Relaxed structures: P63mc AlN(0001)A on R3m MoS2(0001)

4 cells of AlN(0001)A on 4 of MoS2(0001), with [1-210] along [1-210]; the film is strained by +2.5% and +2.5% in the plane and −1.5% along its normal. The learned potential PET-MAD placed the film on the substrate, for up to three pairs of terminations. DFT then relaxed up to 6 Å on each side of the interface, with the rest of the substrate held and the rest of the film rigid, and the same atoms of each slab alone.

The interface (36 Al, 16 Mo, 36 N and 32 S atoms), relaxed in r2SCAN+rVV10:
120
Lattice="6.3551 0 0 -3.1776 5.5037 0 0 0 57.6" pbc="T T F"
S 1.587 0.926 6.691
S 4.764 0.926 6.691
S -0.002 3.678 6.691
S 3.175 3.678 6.691
Mo -0.002 0.008 8.245
Mo 3.175 0.008 8.245
Mo -1.591 2.76 8.245
Mo 1.586 2.76 8.245
S 1.587 0.927 9.799
S 4.764 0.927 9.799
S -0.002 3.679 9.799
S 3.176 3.679 9.799
S 0 0 12.834
S 3.178 0 12.834
S -1.589 2.752 12.834
S 1.589 2.752 12.834
Mo 0 1.835 14.388
Mo 3.178 1.835 14.388
Mo -1.589 4.586 14.388
Mo 1.589 4.586 14.388
S 0 0 15.943
S 3.178 0 15.943
S -1.589 2.752 15.943
S 1.589 2.752 15.943
S 0 1.835 19.037
S 3.178 1.835 19.037
S -1.589 4.586 19.037
S 1.589 4.586 19.037
Mo 1.589 0.917 20.591
Mo 4.766 0.917 20.591
Mo 0 3.669 20.591
Mo 3.178 3.669 20.591
S 0 1.835 22.146
S 3.178 1.835 22.146
S -1.589 4.586 22.146
S 1.589 4.586 22.146
S -0.003 0.018 25.108
S 3.13 0.002 25.247
S -1.6 2.816 25.247
S 1.519 2.808 25.267
Mo -0.09 1.715 26.773
Mo 3.171 1.855 26.759
Mo -1.717 4.676 26.81
Mo 1.662 4.749 26.772
S 1.526 2.806 28.108
S 3.12 0.052 28.382
S 4.707 2.801 28.382
S 6.312 0.041 28.526
N 1.593 2.769 29.712
Al 1.648 1.02 30.83
Al 3.137 3.599 30.829
Al 0.168 3.594 30.907
Al 4.836 0.899 31.253
N -1.521 4.569 31.308
N 3.264 1.807 31.53
N 0.041 1.801 31.567
N 1.657 4.6 31.566
Al -1.529 4.574 33.3
Al 3.226 1.829 33.429
Al 1.653 4.562 33.45
Al 0.072 1.825 33.45
N 1.652 0.89 33.94
N 0.049 3.663 33.94
N 3.253 3.662 33.94
N 4.824 0.906 33.951
Al 1.648 0.907 35.852
Al 4.826 0.907 35.852
Al 0.059 3.658 35.852
Al 3.237 3.658 35.852
N 0.06 1.824 36.395
N 3.237 1.824 36.395
N -1.529 4.576 36.395
N 1.648 4.576 36.395
Al 0.06 1.824 38.3
Al 3.237 1.824 38.3
Al -1.529 4.576 38.3
Al 1.648 4.576 38.3
N 1.648 0.907 38.843
N 4.826 0.907 38.843
N 0.06 3.658 38.843
N 3.237 3.658 38.843
Al 1.648 0.907 40.748
Al 4.826 0.907 40.748
Al 0.059 3.658 40.748
Al 3.237 3.658 40.748
N 0.06 1.824 41.291
N 3.237 1.824 41.291
N -1.529 4.576 41.291
N 1.648 4.576 41.291
Al 0.06 1.824 43.196
Al 3.237 1.824 43.196
Al -1.529 4.576 43.196
Al 1.648 4.576 43.196
N 1.648 0.907 43.739
N 4.826 0.907 43.739
N 0.06 3.658 43.739
N 3.237 3.658 43.739
Al 1.648 0.907 45.644
Al 4.826 0.907 45.644
Al 0.059 3.658 45.644
Al 3.237 3.658 45.644
N 0.06 1.824 46.187
N 3.237 1.824 46.187
N -1.529 4.576 46.187
N 1.648 4.576 46.187
Al 0.06 1.822 48.058
Al 3.237 1.857 48.088
Al -1.559 4.557 48.089
Al 1.678 4.557 48.089
N 1.622 0.921 48.626
N 4.854 0.921 48.627
N 0.06 3.625 48.625
N 3.237 3.657 48.593
Al 1.885 0.767 50.474
Al 4.589 0.768 50.474
Al 0.06 3.928 50.473
Al 3.237 3.657 50.553
N 3.237 1.847 50.963
N -1.55 4.56 50.962
N 1.67 4.561 50.961

The strained slab of P63mc AlN(0001)A alone (36 Al and 36 N atoms), relaxed in r2SCAN+rVV10:
72
Lattice="6.3551 0 0 -3.1776 5.5037 0 0 0 34.56" pbc="T T F"
N 1.609 2.782 6.663
Al 1.61 1.178 7.715
Al 0.22 3.584 7.715
Al 2.999 3.584 7.715
N -1.568 4.616 8.085
Al 4.787 0.947 8.419
N -0.012 1.845 8.517
N 3.232 1.845 8.517
N 1.61 4.655 8.517
Al -1.568 4.616 10.139
Al 0.053 1.883 10.383
Al 3.167 1.883 10.383
Al 1.61 4.58 10.383
N 1.61 0.922 10.877
N 4.788 0.947 10.869
N -0.001 3.712 10.877
N 3.221 3.712 10.877
Al 1.61 0.947 12.777
Al 4.788 0.947 12.777
Al 0.022 3.699 12.777
Al 3.199 3.699 12.777
N 0.022 1.865 13.32
N 3.199 1.865 13.32
N -1.567 4.617 13.32
N 1.611 4.617 13.32
Al 0.022 1.865 15.225
Al 3.199 1.865 15.225
Al -1.567 4.616 15.225
Al 1.611 4.616 15.225
N 1.611 0.947 15.768
N 4.788 0.947 15.768
N 0.022 3.699 15.768
N 3.199 3.699 15.768
Al 1.61 0.947 17.673
Al 4.788 0.947 17.673
Al 0.022 3.699 17.673
Al 3.199 3.699 17.673
N 0.022 1.865 18.216
N 3.199 1.865 18.216
N -1.567 4.617 18.216
N 1.611 4.617 18.216
Al 0.022 1.865 20.121
Al 3.199 1.865 20.121
Al -1.567 4.616 20.121
Al 1.611 4.616 20.121
N 1.611 0.947 20.664
N 4.788 0.947 20.664
N 0.022 3.699 20.664
N 3.199 3.699 20.664
Al 1.61 0.947 22.569
Al 4.788 0.947 22.569
Al 0.022 3.699 22.569
Al 3.199 3.699 22.569
N 0.022 1.865 23.112
N 3.199 1.865 23.112
N -1.567 4.617 23.112
N 1.611 4.617 23.112
Al 0.023 1.862 24.983
Al 3.199 1.898 25.014
Al -1.597 4.598 25.014
Al 1.64 4.598 25.014
N 3.2 3.698 25.518
N 1.584 0.962 25.552
N 4.816 0.962 25.552
N 0.022 3.665 25.55
Al 1.847 0.808 27.399
Al 4.551 0.809 27.399
Al 0.022 3.968 27.398
Al 3.2 3.698 27.478
N 3.199 1.888 27.888
N -1.587 4.601 27.887
N 1.633 4.601 27.886

The interface (36 Al, 16 Mo, 36 N and 32 S atoms), relaxed in r2SCAN+rVV10:
120
Lattice="6.3551 0 0 -3.1776 5.5037 0 0 0 60.48" pbc="T T F"
S 1.587 0.926 7.76
S 4.764 0.926 7.76
S -0.002 3.678 7.76
S 3.175 3.678 7.76
Mo -0.002 0.008 9.315
Mo 3.175 0.008 9.315
Mo -1.591 2.76 9.315
Mo 1.586 2.76 9.315
S 1.587 0.927 10.868
S 4.764 0.927 10.868
S -0.002 3.679 10.868
S 3.176 3.679 10.868
S 0 0 13.904
S 3.178 0 13.904
S -1.589 2.752 13.904
S 1.589 2.752 13.904
Mo 0 1.835 15.458
Mo 3.178 1.835 15.458
Mo -1.589 4.586 15.458
Mo 1.589 4.586 15.458
S 0 0 17.013
S 3.178 0 17.013
S -1.589 2.752 17.013
S 1.589 2.752 17.013
S 0 1.835 20.106
S 3.178 1.835 20.106
S -1.589 4.586 20.106
S 1.589 4.586 20.106
Mo 1.589 0.917 21.66
Mo 4.766 0.917 21.66
Mo 0 3.669 21.66
Mo 3.178 3.669 21.66
S 0 1.835 23.216
S 3.178 1.835 23.216
S -1.589 4.586 23.216
S 1.589 4.586 23.216
S 1.587 0.902 26.254
S 4.765 0.903 26.277
S -0.002 3.653 26.277
S 3.177 3.653 26.276
Mo 1.588 2.711 27.823
Mo 4.765 2.736 27.829
Mo -3.156 5.5 27.823
Mo -0.023 5.501 27.823
S 1.587 0.902 29.419
S 4.765 0.895 29.357
S 0.004 3.657 29.356
S 3.171 3.657 29.357
Al 4.765 0.922 31.895
Al -0.023 3.636 31.895
Al 3.194 3.638 31.893
N -0.083 1.861 32.195
N 3.257 1.862 32.195
N -1.591 4.471 32.195
N 1.586 4.567 32.191
Al 0.031 1.795 34.05
Al 3.142 1.795 34.051
Al -1.591 4.604 34.052
Al 1.586 4.566 34.152
N 4.764 0.892 34.631
N 0.002 3.651 34.632
N 3.17 3.651 34.632
N 1.586 0.897 34.668
Al 1.586 0.897 36.545
Al 4.764 0.902 36.536
Al -0.007 3.646 36.536
Al 3.179 3.647 36.536
N -0.003 1.814 37.097
N 3.175 1.814 37.097
N -1.591 4.566 37.097
N 1.586 4.566 37.097
Al -0.003 1.814 39.002
Al 3.175 1.814 39.002
Al -1.591 4.566 39.002
Al 1.586 4.566 39.002
N 1.586 0.897 39.545
N 4.764 0.897 39.545
N -0.002 3.649 39.545
N 3.175 3.649 39.545
Al 1.586 0.897 41.45
Al 4.764 0.897 41.45
Al -0.003 3.649 41.45
Al 3.175 3.649 41.45
N -0.003 1.814 41.993
N 3.175 1.814 41.993
N -1.591 4.566 41.993
N 1.586 4.566 41.993
Al -0.003 1.814 43.898
Al 3.175 1.814 43.898
Al -1.591 4.566 43.898
Al 1.586 4.566 43.898
N 1.586 0.897 44.441
N 4.764 0.897 44.441
N -0.002 3.649 44.441
N 3.175 3.649 44.441
Al 1.586 0.897 46.346
Al 4.764 0.897 46.346
Al -0.003 3.649 46.346
Al 3.175 3.649 46.346
N -0.003 1.814 46.889
N 3.175 1.814 46.889
N -1.591 4.566 46.889
N 1.586 4.566 46.889
Al 0.006 1.804 48.789
Al 3.17 1.814 48.787
Al -1.585 4.573 48.784
Al 1.589 4.563 48.773
N 4.758 0.902 49.289
N -0.004 3.639 49.275
N 3.186 3.645 49.285
N 1.594 0.896 49.493
Al 0.094 3.71 51.14
Al 4.759 0.786 51.157
Al 3.085 3.703 51.151
Al 1.593 0.903 51.484
N 1.585 4.566 51.602
N -0.124 1.88 51.873
N 3.3 1.893 51.877
N -1.595 4.431 51.871
Al 4.776 2.73 52.711

The strained slab of P63mc AlN(0001)A alone (36 Al and 36 N atoms), relaxed in r2SCAN+rVV10:
72
Lattice="6.3551 0 0 -3.1776 5.5037 0 0 0 34.56" pbc="T T F"
Al 4.763 0.933 6.922
Al -0.038 3.624 6.922
Al 3.205 3.626 6.922
N -0.072 1.849 7.12
N 3.242 1.851 7.12
N -1.594 4.481 7.12
N 1.583 4.563 7.097
Al 0.039 1.785 8.966
Al 3.129 1.785 8.967
Al -1.594 4.612 8.967
Al 1.584 4.562 9.085
N 4.761 0.886 9.543
N 0.001 3.648 9.542
N 3.167 3.648 9.543
N 1.584 0.893 9.599
Al 1.584 0.893 11.468
Al 4.762 0.899 11.452
Al -0.009 3.642 11.452
Al 3.178 3.642 11.452
N -0.005 1.81 12.01
N 3.173 1.81 12.01
N -1.593 4.562 12.01
N 1.584 4.562 12.01
Al -0.005 1.81 13.915
Al 3.173 1.81 13.915
Al -1.593 4.562 13.915
Al 1.584 4.562 13.915
N 1.584 0.893 14.458
N 4.762 0.893 14.458
N -0.004 3.645 14.458
N 3.173 3.645 14.458
Al 1.584 0.893 16.363
Al 4.762 0.893 16.363
Al -0.005 3.645 16.363
Al 3.173 3.645 16.363
N -0.005 1.81 16.906
N 3.173 1.81 16.906
N -1.593 4.562 16.906
N 1.584 4.562 16.906
Al -0.005 1.81 18.811
Al 3.173 1.81 18.811
Al -1.593 4.562 18.811
Al 1.584 4.562 18.811
N 1.584 0.893 19.354
N 4.762 0.893 19.354
N -0.004 3.645 19.354
N 3.173 3.645 19.354
Al 1.584 0.893 21.259
Al 4.762 0.893 21.259
Al -0.005 3.645 21.259
Al 3.173 3.645 21.259
N -0.005 1.81 21.802
N 3.173 1.81 21.802
N -1.593 4.562 21.802
N 1.584 4.562 21.802
Al 0.004 1.8 23.702
Al 3.168 1.81 23.7
Al -1.587 4.569 23.697
Al 1.587 4.559 23.686
N 4.756 0.898 24.202
N -0.006 3.635 24.188
N 3.184 3.641 24.198
N 1.592 0.892 24.406
Al 4.757 0.782 26.07
Al 0.092 3.706 26.053
Al 3.083 3.699 26.064
Al 1.591 0.899 26.397
N 1.583 4.561 26.515
N -0.126 1.876 26.787
N 3.298 1.888 26.79
N -1.597 4.426 26.784
Al 4.774 2.726 27.624
